Relaxed surfaces of HfNbInC (P63mc)

Miller indices refer to the conventional cell with roughly a = 3.2 Å, c = 14.6 Å. A slab's termination, or an adsorbate's site, needn't be the most stable one. Unless it was free, the lattice is the bulk crystal's, which may come from another functional.

A (0001) slab (2 C, 2 Hf, 2 In and 2 Nb atoms), relaxed in r2SCAN with the first 3 atoms held:
8
Lattice="3.2172 0 0 -1.6086 2.7862 0 0 0 27.2612" pbc="T T F"
C 0 0 11.115
Hf 0 1.857 12.373
In 1.609 0.929 14.888
In 0 1.857 7.463
Nb 1.609 0.929 9.898
Nb 0 1.857 17.296
C 0 0 18.484
Hf 1.609 0.929 19.75

A (10-10) slab (8 C, 8 Hf, 8 In and 8 Nb atoms), relaxed in r2SCAN:
32
Lattice="3.2172 0 0 0 14.7761 0 0 0 27.0735" pbc="T T F"
In 1.609 11.154 7.558
Hf 0 8.652 8.541
Nb 0 13.478 8.697
C 1.609 0.005 9.256
C 1.609 7.371 9.348
Hf 0 1.216 10.21
Nb 0 6.295 10.376
In 0 11.111 10.366
In 1.609 3.822 10.992
Nb 1.609 13.532 11.241
Hf 1.609 8.694 11.281
C 0 0.032 12.102
C 0 7.439 12.212
Hf 1.609 1.282 13.009
Nb 1.609 6.212 13.121
In 1.609 11.175 13.194
In 0 3.787 13.879
Nb 0 13.6 13.952
Hf 0 8.67 14.064
C 1.609 0.051 14.862
C 1.609 7.42 14.972
Hf 0 1.306 15.793
Nb 0 6.144 15.832
In 0 11.21 16.081
In 1.609 3.723 16.707
Nb 1.609 13.683 16.698
Hf 1.609 8.604 16.863
C 0 14.759 17.726
C 0 7.393 17.817
Nb 1.609 6.09 18.376
Hf 1.609 1.264 18.532
In 0 3.766 19.516

A (10-11) slab (8 C, 8 Hf, 8 In and 8 Nb atoms), relaxed in r2SCAN with the first 13 atoms held:
32
Lattice="3.2172 0 0 1.6086 15.0365 0 0 0 26.8547" pbc="T T F"
C 3.217 6.237 11.364
Nb 1.609 12.477 11.596
Nb 1.609 4.873 12.052
In 3.217 2.34 12.52
C 3.217 13.497 12.733
In 1.609 9.773 12.976
Hf 3.217 7.129 13.423
Hf 1.609 14.561 13.879
C 1.609 5.721 14.102
Nb 3.217 11.961 14.334
Nb 3.217 4.357 14.79
In 1.609 1.824 15.258
C 1.609 12.981 15.471
In 1.609 10.804 7.516
Hf 3.217 8.142 8.002
C 1.609 6.718 8.529
Nb 3.217 12.876 9.081
Nb 3.217 5.477 9.354
In 1.609 2.919 9.695
C 1.609 14.028 9.903
In 3.217 10.234 10.252
Hf 1.609 7.657 10.688
Hf 1.609 0.039 11.044
In 3.217 9.24 15.868
Hf 1.609 6.577 16.19
Hf 3.217 14.081 16.65
C 3.217 5.232 16.941
Nb 1.609 11.497 17.038
Nb 1.609 3.856 17.296
In 3.217 1.421 18.141
C 3.217 12.341 18.248
Hf 1.609 13.487 19.164

A (20-21) slab (16 C, 16 Hf, 16 In and 16 Nb atoms), relaxed in r2SCAN with the first 28 atoms held:
64
Lattice="3.2172 0 0 1.6086 29.6832 0 0 0 27.9399" pbc="T T F"
In 3.217 25.484 11.661
C 3.217 6.842 11.769
In 1.609 18.041 11.892
Hf 1.609 0.652 12.118
Hf 1.609 22.893 12.349
C 3.217 14.197 12.462
Nb 1.609 5.547 12.58
Nb 1.609 27.788 12.811
In 1.609 10.511 13.048
C 3.217 21.553 13.156
In 3.217 3.069 13.279
Hf 1.609 15.363 13.505
Hf 3.217 7.92 13.736
C 3.217 28.908 13.849
Nb 1.609 20.258 13.967
Nb 3.217 12.815 14.198
In 1.609 25.222 14.435
C 1.609 6.58 14.543
In 3.217 17.779 14.666
Hf 3.217 0.39 14.892
Hf 3.217 22.631 15.123
C 1.609 13.936 15.236
Nb 3.217 5.286 15.354
Nb 3.217 27.526 15.585
In 3.217 10.25 15.822
C 1.609 21.291 15.93
In 1.609 2.807 16.053
Hf 3.217 15.101 16.279
In 1.609 11.048 7.525
Hf 3.217 8.432 8.244
C 1.609 7.062 8.9
Nb 3.217 13.249 8.924
In 1.609 25.762 8.926
C 1.609 14.487 9.623
Hf 3.217 23.117 9.653
Nb 3.217 5.9 9.834
In 3.217 10.709 10.286
C 1.609 21.738 10.31
Nb 3.217 28.015 10.28
In 1.609 3.386 10.416
Hf 3.217 15.584 10.709
Hf 1.609 8.189 10.966
C 1.609 29.213 11.022
Nb 3.217 20.572 11.239
Nb 1.609 13.039 11.466
Hf 1.609 7.639 16.532
C 1.609 28.658 16.608
Nb 3.217 19.96 16.689
Nb 1.609 12.607 16.93
C 3.217 6.374 17.41
In 1.609 17.443 17.412
In 3.217 24.944 17.367
Hf 1.609 0.171 17.691
Nb 1.609 5.034 17.889
Hf 1.609 22.3 17.926
C 3.217 13.571 18.062
Nb 1.609 27.316 18.306
C 3.217 21.013 18.779
In 3.217 2.679 18.953
Hf 1.609 14.793 18.976
Nb 1.609 19.669 19.232
C 3.217 28.263 19.437
In 3.217 17.232 20.179
Hf 1.609 29.489 20.243
